Relaxed structures from a DFT study of Al at the Σ9 (221)[1-10] symmetric tilt grain boundary in fcc Cu

They can include metastable forms and reference structures, such as a clean host or a free molecule. Learned potentials proposed many of the starting structures, and made any amorphous part.

A periodic cell (AlCu159), relaxed in r2SCAN with the first 24 atoms held:
160
Lattice="5.0567 7.5851 0 -5.0567 7.5851 0 0 0 24.3459" pbc="T T T"
Cu 0 0.867 0.545
Cu -2.528 8.452 0.545
Cu 0 8.452 0.545
Cu 2.528 8.452 0.545
Cu -1.264 2.915 1.049
Cu 1.264 2.915 1.049
Cu -1.264 10.5 1.049
Cu 1.264 10.5 1.049
Cu -2.529 5.087 1.557
Cu 0 5.087 1.557
Cu 2.529 5.087 1.557
Cu 0 12.672 1.557
Cu -3.793 8.88 22.789
Cu -1.264 8.88 22.789
Cu 1.264 8.88 22.789
Cu 3.793 8.88 22.789
Cu -2.529 6.708 23.297
Cu 0 6.707 23.297
Cu 2.529 6.708 23.297
Cu 0 14.293 23.297
Cu -1.264 4.66 23.801
Cu 1.264 4.66 23.801
Cu -1.264 12.245 23.801
Cu 1.264 12.245 23.801
Cu -3.789 7.141 2.217
Cu -1.26 7.141 2.214
Cu 1.268 7.141 2.216
Cu 3.796 7.141 2.217
Cu 0.008 1.672 2.86
Cu -2.521 9.258 2.858
Cu 0.008 9.257 2.857
Cu 2.536 9.257 2.86
Cu -1.256 3.807 3.384
Cu 1.272 3.808 3.384
Cu -1.256 11.394 3.383
Cu 1.273 11.393 3.384
Cu -2.518 5.899 3.985
Cu 0.009 5.899 3.984
Cu 2.538 5.901 3.988
Cu 0.01 13.486 3.988
Cu -3.778 7.99 4.621
Cu -1.251 7.989 4.617
Cu 1.277 7.99 4.621
Cu 3.806 7.99 4.624
Cu 0.015 2.533 5.193
Cu -2.514 10.118 5.187
Cu 0.015 10.118 5.186
Cu 2.543 10.118 5.193
Cu -1.248 4.64 5.769
Cu 1.279 4.643 5.768
Cu -1.247 12.227 5.769
Cu 1.283 12.229 5.768
Cu -2.509 6.727 6.395
Cu 0.02 6.726 6.394
Cu 2.548 6.726 6.402
Cu 0.02 14.312 6.402
Cu -3.776 8.834 6.983
Cu -1.242 8.831 6.975
Cu 1.29 8.834 6.982
Cu 3.814 8.835 6.986
Cu -2.512 10.968 7.545
Cu 0.029 10.968 7.544
Cu 0.02 3.383 7.551
Cu 2.554 10.968 7.551
Cu -1.239 5.474 8.177
Cu 1.289 5.47 8.181
Cu -1.238 13.055 8.185
Cu 1.291 13.055 8.18
Cu -5.034 7.556 8.795
Cu -2.509 7.553 8.794
Cu 0.035 7.552 8.793
Cu 2.56 7.555 8.795
Cu -1.235 2.112 9.315
Cu 1.277 2.112 9.318
Al -1.235 9.694 9.329
Cu 1.31 9.696 9.318
Cu -2.493 4.238 9.952
Cu 0.028 4.238 9.952
Cu 2.553 4.244 9.964
Cu 0.039 11.829 9.963
Cu -3.759 6.289 10.622
Cu -1.232 6.287 10.621
Cu 1.295 6.29 10.622
Cu 3.825 6.284 10.627
Cu 0.034 0.87 11.133
Cu 2.573 8.455 11.134
Cu -2.501 8.455 11.162
Cu 0.05 8.454 11.16
Cu -1.228 2.922 11.626
Cu 1.294 2.925 11.632
Cu 1.307 10.51 11.631
Cu -1.227 10.517 11.654
Cu -2.503 6.689 12.727
Cu 0.018 6.689 12.727
Cu 2.546 6.707 12.723
Cu 0.025 14.293 12.723
Cu -1.243 4.648 13.237
Cu 1.29 4.657 13.235
Cu 1.282 12.242 13.234
Cu -1.243 12.255 13.242
Cu 0.026 2.484 13.734
Cu -2.503 10.075 13.74
Cu 0.029 10.073 13.74
Cu 2.556 10.068 13.733
Cu -3.768 8.017 14.391
Cu -1.242 8.018 14.387
Cu 1.284 8.016 14.392
Cu 3.815 8.015 14.393
Cu -2.508 5.899 15.042
Cu 0.018 5.899 15.043
Cu 2.547 5.904 15.043
Cu 0.021 13.489 15.042
Cu -1.244 3.762 15.567
Cu 1.283 3.765 15.566
Cu -1.245 11.351 15.567
Cu 1.285 11.35 15.565
Cu 0.019 1.672 16.165
Cu -2.509 9.258 16.167
Cu 0.018 9.258 16.167
Cu 2.546 9.257 16.165
Cu -3.777 7.169 16.799
Cu -1.249 7.17 16.797
Cu 1.279 7.169 16.8
Cu 3.808 7.169 16.8
Cu -2.513 5.041 17.371
Cu 0.014 5.041 17.371
Cu 2.543 5.041 17.371
Cu 0.015 12.627 17.37
Cu 1.278 2.933 17.95
Cu 1.278 10.518 17.95
Cu -1.25 2.932 17.95
Cu -1.25 10.518 17.95
Cu 0.011 0.847 18.576
Cu -2.517 8.432 18.576
Cu 0.011 8.431 18.577
Cu 2.539 8.431 18.576
Cu -3.782 6.325 19.158
Cu -1.254 6.325 19.158
Cu 1.275 6.324 19.159
Cu 3.803 6.324 19.159
Cu -2.519 4.196 19.728
Cu 0.01 4.196 19.728
Cu 2.538 4.197 19.728
Cu 0.01 11.782 19.728
Cu -1.258 2.106 20.359
Cu 1.27 2.106 20.359
Cu -1.258 9.691 20.359
Cu 1.271 9.691 20.359
Cu 0.006 0.015 20.963
Cu -2.523 7.6 20.963
Cu 0.006 7.6 20.963
Cu 2.534 7.6 20.963
Cu -1.26 5.465 21.487
Cu 1.269 5.465 21.488
Cu -1.26 13.05 21.488
Cu 1.269 13.05 21.488
Cu 0.002 3.348 22.131
Cu -2.526 10.933 22.13
Cu 0.002 10.933 22.131
Cu 2.531 10.933 22.131

A slab (AlCu159), relaxed in r2SCAN with the first 24 atoms held:
160
Lattice="5.0567 7.5851 0 -5.0567 7.5851 0 0 0 36.21" pbc="T T F"
Cu -3.795 8.882 16.549
Cu -1.267 8.882 16.549
Cu 1.262 8.882 16.549
Cu 3.79 8.882 16.549
Cu -2.531 6.708 17.066
Cu -0.002 6.707 17.066
Cu 2.526 6.708 17.066
Cu -0.002 14.293 17.066
Cu -1.267 4.665 17.564
Cu 1.262 4.665 17.564
Cu -1.267 12.25 17.564
Cu 1.262 12.25 17.564
Cu -0.002 0.872 18.65
Cu -2.531 8.457 18.65
Cu -0.002 8.457 18.65
Cu 2.526 8.457 18.65
Cu -1.267 2.915 19.148
Cu 1.262 2.915 19.148
Cu -1.267 10.5 19.148
Cu 1.262 10.5 19.148
Cu -2.531 5.089 19.665
Cu -0.002 5.089 19.665
Cu 2.526 5.089 19.665
Cu -0.002 12.674 19.665
Cu -2.522 6.701 6.482
Cu 0.006 6.701 6.482
Cu 2.535 6.701 6.481
Cu 0.006 14.286 6.482
Cu -1.258 4.629 6.992
Cu 1.27 4.629 6.992
Cu -1.258 12.214 6.992
Cu 1.27 12.214 6.992
Cu 0.006 2.543 7.545
Cu -2.522 10.129 7.545
Cu 0.006 10.129 7.545
Cu 2.534 10.129 7.545
Cu -3.787 8.055 8.108
Cu -1.258 8.055 8.108
Cu 1.27 8.055 8.108
Cu 3.798 8.055 8.108
Cu -2.522 5.918 8.775
Cu 0.006 5.918 8.775
Cu 2.534 5.918 8.775
Cu 0.006 13.503 8.775
Cu -1.259 3.783 9.339
Cu 1.27 3.784 9.338
Cu -1.259 11.369 9.339
Cu 1.269 11.369 9.339
Cu 0.006 1.675 9.928
Cu -2.523 9.261 9.928
Cu 0.005 9.261 9.928
Cu 2.534 9.261 9.928
Cu -3.788 7.174 10.537
Cu -1.259 7.174 10.537
Cu 1.269 7.174 10.537
Cu 3.797 7.174 10.537
Cu -2.525 5.054 11.121
Cu 0.003 5.054 11.121
Cu 2.532 5.055 11.122
Cu 0.003 12.64 11.122
Cu -1.262 2.94 11.711
Cu 1.267 2.94 11.711
Cu -1.262 10.525 11.711
Cu 1.267 10.525 11.711
Cu 0.002 0.848 12.331
Cu -2.526 8.432 12.33
Cu 0.002 8.432 12.33
Cu 2.531 8.433 12.33
Cu -3.79 6.329 12.911
Cu -1.261 6.329 12.912
Cu 1.267 6.33 12.912
Cu 3.795 6.33 12.911
Cu -2.527 4.203 13.486
Cu 0.002 4.203 13.486
Cu 2.53 4.203 13.486
Cu 0.002 11.788 13.486
Cu -1.263 2.108 14.118
Cu 1.265 2.109 14.117
Cu -1.263 9.694 14.117
Cu 1.265 9.694 14.117
Cu 0 0.017 14.721
Cu -2.528 7.602 14.721
Cu 0 7.603 14.722
Cu 2.528 7.602 14.721
Cu -1.265 5.471 15.247
Cu 1.264 5.471 15.247
Cu -1.264 13.056 15.247
Cu 1.264 13.056 15.247
Cu -0.001 3.353 15.89
Cu -2.529 10.938 15.889
Cu -0.001 10.938 15.889
Cu 2.528 10.938 15.889
Cu -3.794 7.144 20.325
Cu -1.266 7.144 20.325
Cu 1.262 7.145 20.325
Cu 3.791 7.144 20.323
Cu -0.002 1.678 20.968
Cu -2.53 9.263 20.968
Cu -0.003 9.263 20.968
Cu 2.526 9.263 20.967
Cu -1.266 3.812 21.494
Cu 1.263 3.811 21.494
Cu -1.266 11.396 21.492
Cu 1.262 11.396 21.494
Cu -2.529 5.902 22.1
Cu -0.001 5.902 22.1
Cu 2.527 5.902 22.098
Cu -0.001 13.487 22.097
Cu -3.793 7.997 22.73
Cu -1.265 7.995 22.73
Cu 1.263 7.997 22.73
Cu 3.791 7.997 22.729
Cu 0 2.539 23.303
Cu -2.527 10.124 23.303
Cu -0.001 10.124 23.302
Cu 2.528 10.124 23.303
Cu -1.266 4.641 23.89
Cu 1.264 4.641 23.887
Cu -1.265 12.225 23.885
Cu 1.262 12.226 23.887
Cu -2.53 6.733 24.507
Cu -0.001 6.733 24.507
Cu 2.526 6.732 24.502
Cu 0 14.317 24.501
Cu -1.265 8.847 25.091
Cu 3.791 8.848 25.091
Cu -3.792 8.85 25.091
Cu 1.261 8.851 25.091
Cu -0.001 3.38 25.68
Cu -2.529 10.968 25.681
Cu -0.001 10.968 25.681
Cu 2.528 10.966 25.679
Cu -1.263 5.469 26.294
Cu 1.263 5.467 26.289
Cu -1.263 13.057 26.29
Cu 1.268 13.053 26.289
Cu -2.528 7.58 26.878
Cu 0.001 7.58 26.878
Cu 2.529 7.576 26.873
Cu 0.001 15.162 26.873
Cu -1.264 2.124 27.44
Cu 1.263 2.122 27.443
Cu -1.263 9.711 27.436
Cu 1.267 9.707 27.442
Cu -2.522 4.256 28.11
Cu -0.003 4.256 28.11
Cu 2.523 4.255 28.116
Cu 0.011 11.84 28.116
Cu -3.782 6.336 28.684
Cu -1.262 6.337 28.669
Cu 1.257 6.336 28.685
Al 3.795 6.296 28.808
Cu 0.005 0.836 29.241
Cu -2.522 8.429 29.224
Cu -0.003 8.429 29.223
Cu 2.526 8.421 29.241
Cu -1.262 2.907 29.741
Cu 1.261 2.908 29.742
Cu -1.262 10.5 29.738
Cu 1.272 10.493 29.742

A slab (AlCu159), relaxed in r2SCAN with the first 24 atoms held:
160
Lattice="5.0567 7.5851 0 -5.0567 7.5851 0 0 0 36.21" pbc="T T F"
Cu -3.795 8.882 16.549
Cu -1.267 8.882 16.549
Cu 1.262 8.882 16.549
Cu 3.79 8.882 16.549
Cu -2.531 6.708 17.066
Cu -0.002 6.707 17.066
Cu 2.526 6.708 17.066
Cu -0.002 14.293 17.066
Cu -1.267 4.665 17.564
Cu 1.262 4.665 17.564
Cu -1.267 12.25 17.564
Cu 1.262 12.25 17.564
Cu -0.002 0.872 18.65
Cu -2.531 8.457 18.65
Cu -0.002 8.457 18.65
Cu 2.526 8.457 18.65
Cu -1.267 2.915 19.148
Cu 1.262 2.915 19.148
Cu -1.267 10.5 19.148
Cu 1.262 10.5 19.148
Cu -2.531 5.089 19.665
Cu -0.002 5.089 19.665
Cu 2.526 5.089 19.665
Cu -0.002 12.674 19.665
Cu -2.523 6.7 6.481
Cu 0.005 6.7 6.481
Cu 2.534 6.7 6.482
Cu 0.006 14.285 6.482
Cu -1.259 4.629 6.992
Cu 1.27 4.629 6.992
Cu -1.259 12.214 6.992
Cu 1.27 12.214 6.992
Cu 0.006 2.543 7.545
Cu -2.523 10.128 7.545
Cu 0.006 10.128 7.545
Cu 2.534 10.128 7.545
Cu -3.787 8.055 8.108
Cu -1.259 8.055 8.108
Cu 1.27 8.055 8.108
Cu 3.798 8.055 8.108
Cu -2.523 5.918 8.775
Cu 0.006 5.917 8.775
Cu 2.534 5.917 8.775
Cu 0.006 13.502 8.775
Cu -1.259 3.783 9.338
Cu 1.269 3.783 9.339
Cu -1.259 11.368 9.339
Cu 1.269 11.368 9.338
Cu 0.005 1.675 9.928
Cu -2.523 9.26 9.928
Cu 0.005 9.26 9.928
Cu 2.534 9.26 9.928
Cu -3.788 7.174 10.537
Cu -1.26 7.174 10.537
Cu 1.269 7.174 10.537
Cu 3.797 7.174 10.537
Cu -2.526 5.054 11.121
Cu 0.003 5.054 11.121
Cu 2.531 5.054 11.121
Cu 0.003 12.639 11.122
Cu -1.262 2.94 11.711
Cu 1.266 2.94 11.711
Cu -1.262 10.525 11.711
Cu 1.266 10.525 11.71
Cu 0.002 0.847 12.33
Cu -2.526 8.432 12.331
Cu 0.002 8.432 12.33
Cu 2.53 8.432 12.33
Cu -3.79 6.329 12.911
Cu -1.262 6.329 12.911
Cu 1.267 6.329 12.912
Cu 3.795 6.329 12.912
Cu -2.527 4.202 13.486
Cu 0.001 4.202 13.487
Cu 2.53 4.203 13.486
Cu 0.001 11.787 13.487
Cu -1.263 2.108 14.117
Cu 1.265 2.108 14.118
Cu -1.263 9.694 14.117
Cu 1.265 9.694 14.117
Cu 0 0.017 14.721
Cu -2.528 7.602 14.721
Cu 0 7.602 14.721
Cu 2.528 7.603 14.721
Cu -1.265 5.47 15.246
Cu 1.264 5.471 15.247
Cu -1.265 13.056 15.247
Cu 1.264 13.056 15.247
Cu -0.001 3.353 15.89
Cu -2.529 10.938 15.89
Cu -0.001 10.938 15.89
Cu 2.528 10.938 15.889
Cu -3.795 7.144 20.322
Cu -1.266 7.144 20.321
Cu 1.262 7.144 20.325
Cu 3.79 7.144 20.325
Cu -0.003 1.677 20.967
Cu -2.531 9.262 20.967
Cu -0.002 9.262 20.967
Cu 2.526 9.263 20.968
Cu -1.268 3.81 21.493
Cu 1.261 3.81 21.492
Cu -1.266 11.395 21.492
Cu 1.262 11.395 21.493
Cu -2.53 5.902 22.096
Cu -0.003 5.902 22.098
Cu 2.526 5.902 22.099
Cu -0.001 13.487 22.098
Cu -3.794 7.994 22.726
Cu -1.266 7.994 22.726
Cu 1.263 7.995 22.73
Cu 3.791 7.995 22.731
Cu -0.003 2.537 23.302
Cu -2.53 10.123 23.303
Cu 0 10.123 23.301
Cu 2.527 10.122 23.304
Cu -1.269 4.642 23.884
Cu 1.26 4.642 23.883
Cu -1.266 12.227 23.883
Cu 1.263 12.227 23.885
Cu -2.531 6.731 24.506
Cu -0.004 6.732 24.506
Cu 2.525 6.732 24.508
Cu -0.002 14.317 24.507
Cu -3.798 8.845 25.086
Cu -1.266 8.845 25.086
Cu 1.261 8.846 25.095
Cu 3.789 8.846 25.096
Cu -0.005 3.383 25.673
Cu -2.531 10.97 25.67
Cu 0 10.968 25.672
Cu 2.526 10.965 25.678
Cu -1.268 5.469 26.292
Cu 1.261 5.466 26.289
Cu -1.265 13.051 26.289
Cu 1.264 13.054 26.292
Cu -2.531 7.582 26.885
Cu -0.002 7.574 26.882
Cu 2.526 7.574 26.882
Cu -0.003 15.159 26.883
Cu -1.264 2.123 27.44
Cu 1.265 2.122 27.427
Cu -1.269 9.707 27.427
Cu 1.26 9.708 27.44
Cu -2.531 4.258 28.102
Cu -0.001 4.254 28.102
Cu 2.526 4.253 28.101
Cu -0.004 11.839 28.102
Cu -3.799 6.321 28.694
Cu -1.26 6.322 28.693
Cu 1.266 6.324 28.675
Cu 3.787 6.323 28.676
Cu -0.01 0.83 29.24
Cu 0.006 8.415 29.24
Cu 2.526 8.418 29.222
Al -2.53 8.381 29.373
Cu -1.27 2.909 29.732
Cu 1.261 2.91 29.742
Cu -1.265 10.495 29.742
Cu 1.266 10.495 29.732

A slab (AlCu159), relaxed in r2SCAN with the first 24 atoms held:
160
Lattice="5.0567 7.5851 0 -5.0567 7.5851 0 0 0 36.21" pbc="T T F"
Cu -3.795 8.882 16.549
Cu -1.267 8.882 16.549
Cu 1.262 8.882 16.549
Cu 3.79 8.882 16.549
Cu -2.531 6.708 17.066
Cu -0.002 6.707 17.066
Cu 2.526 6.708 17.066
Cu -0.002 14.293 17.066
Cu -1.267 4.665 17.564
Cu 1.262 4.665 17.564
Cu -1.267 12.25 17.564
Cu 1.262 12.25 17.564
Cu -0.002 0.872 18.65
Cu -2.531 8.457 18.65
Cu -0.002 8.457 18.65
Cu 2.526 8.457 18.65
Cu -1.267 2.915 19.148
Cu 1.262 2.915 19.148
Cu -1.267 10.5 19.148
Cu 1.262 10.5 19.148
Cu -2.531 5.089 19.665
Cu -0.002 5.089 19.665
Cu 2.526 5.089 19.665
Cu -0.002 12.674 19.665
Cu -2.522 6.701 6.482
Cu 0.007 6.701 6.481
Cu 2.535 6.7 6.482
Cu 0.006 14.286 6.482
Cu -1.258 4.63 6.993
Cu 1.271 4.63 6.992
Cu -1.258 12.215 6.993
Cu 1.271 12.215 6.993
Cu 0.007 2.544 7.545
Cu -2.522 10.129 7.546
Cu 0.007 10.129 7.546
Cu 2.535 10.129 7.546
Cu -3.786 8.056 8.108
Cu -1.257 8.055 8.108
Cu 1.271 8.055 8.108
Cu 3.799 8.055 8.108
Cu -2.522 5.919 8.775
Cu 0.007 5.919 8.775
Cu 2.535 5.918 8.776
Cu 0.006 13.503 8.776
Cu -1.258 3.784 9.338
Cu 1.27 3.784 9.339
Cu -1.258 11.369 9.339
Cu 1.27 11.369 9.339
Cu 0.006 1.676 9.928
Cu -2.522 9.261 9.928
Cu 0.006 9.261 9.928
Cu 2.534 9.261 9.928
Cu -3.787 7.175 10.537
Cu -1.259 7.175 10.537
Cu 1.269 7.175 10.537
Cu 3.798 7.175 10.538
Cu -2.525 5.055 11.121
Cu 0.003 5.055 11.121
Cu 2.532 5.055 11.122
Cu 0.003 12.64 11.122
Cu -1.261 2.941 11.71
Cu 1.267 2.941 11.711
Cu -1.261 10.526 11.712
Cu 1.267 10.525 11.711
Cu 0.003 0.848 12.33
Cu -2.525 8.433 12.331
Cu 0.003 8.433 12.331
Cu 2.531 8.433 12.331
Cu -3.789 6.33 12.911
Cu -1.261 6.33 12.911
Cu 1.267 6.33 12.911
Cu 3.796 6.33 12.912
Cu -2.527 4.203 13.486
Cu 0.002 4.203 13.486
Cu 2.53 4.203 13.487
Cu 0.002 11.789 13.487
Cu -1.263 2.109 14.117
Cu 1.266 2.109 14.117
Cu -1.263 9.694 14.118
Cu 1.266 9.694 14.117
Cu 0.001 0.018 14.722
Cu -2.528 7.603 14.721
Cu 0 7.603 14.722
Cu 2.529 7.603 14.722
Cu -1.265 5.471 15.247
Cu 1.264 5.471 15.246
Cu -1.265 13.056 15.247
Cu 1.264 13.056 15.247
Cu -0.001 3.353 15.89
Cu -2.529 10.938 15.889
Cu 0 10.938 15.89
Cu 2.528 10.938 15.89
Cu -3.795 7.145 20.323
Cu -1.266 7.142 20.316
Cu 1.263 7.145 20.323
Cu 3.791 7.146 20.327
Cu -0.004 1.679 20.968
Cu -2.532 9.264 20.967
Cu -0.001 9.264 20.966
Cu 2.527 9.264 20.968
Cu -1.267 3.81 21.491
Cu 1.261 3.811 21.493
Cu -1.267 11.395 21.491
Cu 1.262 11.396 21.492
Cu -2.529 5.902 22.097
Cu -0.002 5.902 22.097
Cu 2.526 5.903 22.098
Cu -0.002 13.488 22.098
Cu -3.793 7.997 22.726
Cu -1.265 7.993 22.713
Cu 1.263 7.997 22.726
Cu 3.792 7.999 22.733
Cu -0.002 2.538 23.304
Cu -2.531 10.124 23.302
Cu 0 10.125 23.301
Cu 2.528 10.124 23.304
Cu -1.266 4.641 23.884
Cu 1.261 4.643 23.884
Cu -1.266 12.228 23.882
Cu 1.264 12.228 23.884
Cu -2.529 6.735 24.502
Cu -0.002 6.735 24.502
Cu 2.526 6.735 24.504
Cu -0.001 14.32 24.504
Cu -3.796 8.847 25.092
Cu -1.267 8.841 25.067
Cu 1.262 8.847 25.09
Cu 3.79 8.849 25.101
Cu -0.003 3.383 25.678
Cu -2.532 10.97 25.673
Cu 0.002 10.971 25.672
Cu 2.529 10.968 25.678
Cu -1.264 5.469 26.284
Cu 1.261 5.47 26.286
Cu -1.265 13.056 26.283
Cu 1.267 13.055 26.285
Cu -2.529 7.579 26.878
Cu -0.001 7.579 26.878
Cu 2.528 7.575 26.882
Cu -0.002 15.16 26.883
Cu -1.264 2.129 27.446
Cu 1.261 2.126 27.434
Cu -1.264 9.703 27.4
Cu 1.267 9.711 27.434
Cu -2.526 4.263 28.109
Cu -0.002 4.263 28.11
Cu 2.527 4.261 28.106
Cu 0 11.846 28.105
Cu -3.794 6.335 28.669
Cu -1.264 6.338 28.669
Cu 1.265 6.336 28.668
Cu 3.792 6.33 28.676
Cu -0.002 0.837 29.226
Cu -2.53 8.422 29.227
Cu 0.003 8.422 29.226
Cu 2.532 8.422 29.225
Cu -1.264 2.908 29.736
Cu 1.266 2.91 29.748
Cu 1.263 10.496 29.747
Al -1.263 10.515 29.811
